Relaxed surfaces of NiPt2Zn (Cmmm)

Miller indices refer to the conventional cell with roughly a = 5.6 Å, b = 7.1 Å, c = 2.8 Å. A slab's termination, or an adsorbate's site, needn't be the most stable one. Unless it was free, the lattice is the bulk crystal's, which may come from another functional.

A (021) slab with C added as an adsorbate (CNi12Pt24Zn12, net moment 8.6 μB), relaxed in RPBE with the first 24 atoms held:
49
Lattice="-7.7831 4.7955 0 -0.5405 -9.5911 0 0 0 20.8723" pbc="T T F"
Zn -6.845 -2.399 5.69
Zn -1.476 -2.399 5.69
Zn -3.89 2.397 5.69
Pt -1.744 -7.199 5.91
Pt -5.632 -4.796 5.91
Pt -4.158 -2.404 5.91
Pt -8.046 -0.001 5.91
Pt -2.677 -0.001 5.91
Pt -6.572 2.392 5.91
Ni -2.98 -4.78 5.969
Ni -5.395 0.016 5.969
Ni -0.026 0.016 5.969
Pt -3.25 -6.282 8.09
Zn -0.549 -6.278 8.071
Pt -7.129 -3.863 8.09
Ni -4.441 -3.88 8.09
Pt -1.76 -3.863 8.09
Pt -5.665 -1.486 8.09
Zn -2.963 -1.482 8.071
Pt -0.296 -1.486 8.09
Ni -6.855 0.916 8.09
Pt -4.174 0.932 8.09
Ni -1.486 0.916 8.09
Zn -5.378 3.313 8.071
Ni -5.874 -2.997 10.25
Ni -3.479 -7.779 10.279
Pt -0.773 -7.799 10.296
Zn -7.367 -5.373 10.303
Pt -4.685 -5.37 10.306
Zn -2 -5.384 10.295
Pt -3.22 -2.992 10.306
Ni -0.526 -2.986 10.279
Pt -7.075 -0.598 10.296
Zn -4.423 -0.595 10.303
Pt -1.715 -0.584 10.271
Pt -5.619 1.794 10.271
Ni -1.939 -2.078 12.404
Ni -4.385 2.666 12.404
Pt -2.303 -6.873 12.456
Pt -0.806 -4.444 12.456
Ni -7.421 -2.043 12.504
Pt -3.216 0.327 12.46
Pt -7.107 2.726 12.46
Pt -6.145 -4.553 12.601
Pt -4.606 -2.055 12.601
Zn -3.429 -4.503 12.671
Zn -0.586 0.281 12.664
Zn -5.884 0.397 12.664
C -6.144 -2.831 13.447

A (021) slab with C added as an adsorbate (CNi12Pt24Zn12, net moment 8.1 μB), relaxed in RPBE with the first 24 atoms held:
49
Lattice="-7.7831 4.7955 0 -0.5405 -9.5911 0 0 0 20.8723" pbc="T T F"
Zn -6.845 -2.399 5.69
Zn -1.476 -2.399 5.69
Zn -3.89 2.397 5.69
Pt -1.744 -7.199 5.91
Pt -5.632 -4.796 5.91
Pt -4.158 -2.404 5.91
Pt -8.046 -0.001 5.91
Pt -2.677 -0.001 5.91
Pt -6.572 2.392 5.91
Ni -2.98 -4.78 5.969
Ni -5.395 0.016 5.969
Ni -0.026 0.016 5.969
Pt -3.25 -6.282 8.09
Zn -0.549 -6.278 8.071
Pt -7.129 -3.863 8.09
Ni -4.441 -3.88 8.09
Pt -1.76 -3.863 8.09
Pt -5.665 -1.486 8.09
Zn -2.963 -1.482 8.071
Pt -0.296 -1.486 8.09
Ni -6.855 0.916 8.09
Pt -4.174 0.932 8.09
Ni -1.486 0.916 8.09
Zn -5.378 3.313 8.071
Ni -3.474 -7.763 10.3
Pt -0.795 -7.787 10.289
Zn -7.376 -5.376 10.29
Pt -4.663 -5.384 10.282
Zn -1.991 -5.389 10.337
Ni -5.889 -2.987 10.275
Pt -3.197 -3.006 10.282
Ni -0.537 -2.997 10.3
Pt -7.095 -0.584 10.289
Zn -4.424 -0.585 10.29
Pt -1.725 -0.576 10.271
Pt -5.63 1.8 10.271
Pt -6.199 -4.453 12.447
Pt -4.719 -2.052 12.447
Ni -2.001 -2.042 12.404
Ni -4.444 2.705 12.404
Ni -7.346 -2.089 12.54
Pt -3.246 0.337 12.463
Pt -7.129 2.748 12.463
Pt -2.371 -6.894 12.613
Pt -0.818 -4.373 12.612
Zn -3.562 -4.421 12.653
Zn -0.57 0.277 12.658
Zn -5.872 0.385 12.658
C -0.852 -6.091 13.485

A (021) slab with CO added as an adsorbate (CNi12OPt24Zn12, net moment 9.2 μB), relaxed in RPBE with the first 24 atoms held:
50
Lattice="-7.7831 4.7955 0 -0.5405 -9.5911 0 0 0 20.8723" pbc="T T F"
Zn -6.845 -2.399 5.69
Zn -1.476 -2.399 5.69
Zn -3.89 2.397 5.69
Pt -1.744 -7.199 5.91
Pt -5.632 -4.796 5.91
Pt -4.158 -2.404 5.91
Pt -8.046 -0.001 5.91
Pt -2.677 -0.001 5.91
Pt -6.572 2.392 5.91
Ni -2.98 -4.78 5.969
Ni -5.395 0.016 5.969
Ni -0.026 0.016 5.969
Pt -3.25 -6.282 8.09
Zn -0.549 -6.278 8.071
Pt -7.129 -3.863 8.09
Ni -4.441 -3.88 8.09
Pt -1.76 -3.863 8.09
Pt -5.665 -1.486 8.09
Zn -2.963 -1.482 8.071
Pt -0.296 -1.486 8.09
Ni -6.855 0.916 8.09
Pt -4.174 0.932 8.09
Ni -1.486 0.916 8.09
Zn -5.378 3.313 8.071
Ni -3.476 -7.779 10.275
Pt -0.777 -7.796 10.294
Zn -7.362 -5.37 10.304
Pt -4.679 -5.372 10.296
Zn -2.002 -5.383 10.293
Ni -5.886 -2.99 10.281
Pt -3.215 -2.996 10.296
Ni -0.525 -2.988 10.275
Pt -7.079 -0.596 10.294
Zn -4.423 -0.6 10.304
Pt -1.712 -0.585 10.276
Pt -5.616 1.792 10.276
Pt -2.294 -6.868 12.45
Pt -0.807 -4.454 12.45
Ni -1.978 -2.083 12.399
Pt -3.227 0.33 12.446
Pt -7.115 2.734 12.446
Ni -4.398 2.703 12.399
Ni -7.356 -2.084 12.485
Pt -6.175 -4.485 12.566
Pt -4.681 -2.059 12.566
Zn -3.465 -4.481 12.661
Zn -0.57 0.306 12.666
Zn -5.899 0.372 12.666
C -6.19 -2.802 13.872
O -6.225 -2.781 15.066

A (021) slab with CO added as an adsorbate (CNi12OPt24Zn12, net moment 8.9 μB), relaxed in RPBE with the first 24 atoms held:
50
Lattice="-7.7831 4.7955 0 -0.5405 -9.5911 0 0 0 20.8723" pbc="T T F"
Zn -6.845 -2.399 5.69
Zn -1.476 -2.399 5.69
Zn -3.89 2.397 5.69
Pt -1.744 -7.199 5.91
Pt -5.632 -4.796 5.91
Pt -4.158 -2.404 5.91
Pt -8.046 -0.001 5.91
Pt -2.677 -0.001 5.91
Pt -6.572 2.392 5.91
Ni -2.98 -4.78 5.969
Ni -5.395 0.016 5.969
Ni -0.026 0.016 5.969
Pt -3.25 -6.282 8.09
Zn -0.549 -6.278 8.071
Pt -7.129 -3.863 8.09
Ni -4.441 -3.88 8.09
Pt -1.76 -3.863 8.09
Pt -5.665 -1.486 8.09
Zn -2.963 -1.482 8.071
Pt -0.296 -1.486 8.09
Ni -6.855 0.916 8.09
Pt -4.174 0.932 8.09
Ni -1.486 0.916 8.09
Zn -5.378 3.313 8.071
Ni -3.471 -7.777 10.287
Pt -0.794 -7.793 10.292
Zn -7.368 -5.379 10.289
Pt -4.657 -5.383 10.285
Zn -1.989 -5.391 10.337
Ni -5.896 -2.983 10.276
Pt -3.196 -3.011 10.285
Ni -0.524 -2.995 10.287
Pt -7.089 -0.583 10.292
Zn -4.418 -0.592 10.289
Pt -1.717 -0.586 10.274
Pt -5.618 1.797 10.274
Pt -6.2 -4.452 12.446
Pt -4.722 -2.052 12.446
Ni -1.991 -2.072 12.399
Pt -3.223 0.341 12.449
Pt -7.123 2.725 12.449
Ni -4.413 2.71 12.399
Ni -7.375 -2.073 12.506
Pt -2.321 -6.873 12.571
Pt -0.815 -4.428 12.571
Zn -3.535 -4.439 12.671
Zn -0.555 0.286 12.662
Zn -5.875 0.366 12.662
C -0.814 -6.114 13.856
O -0.736 -6.163 15.048
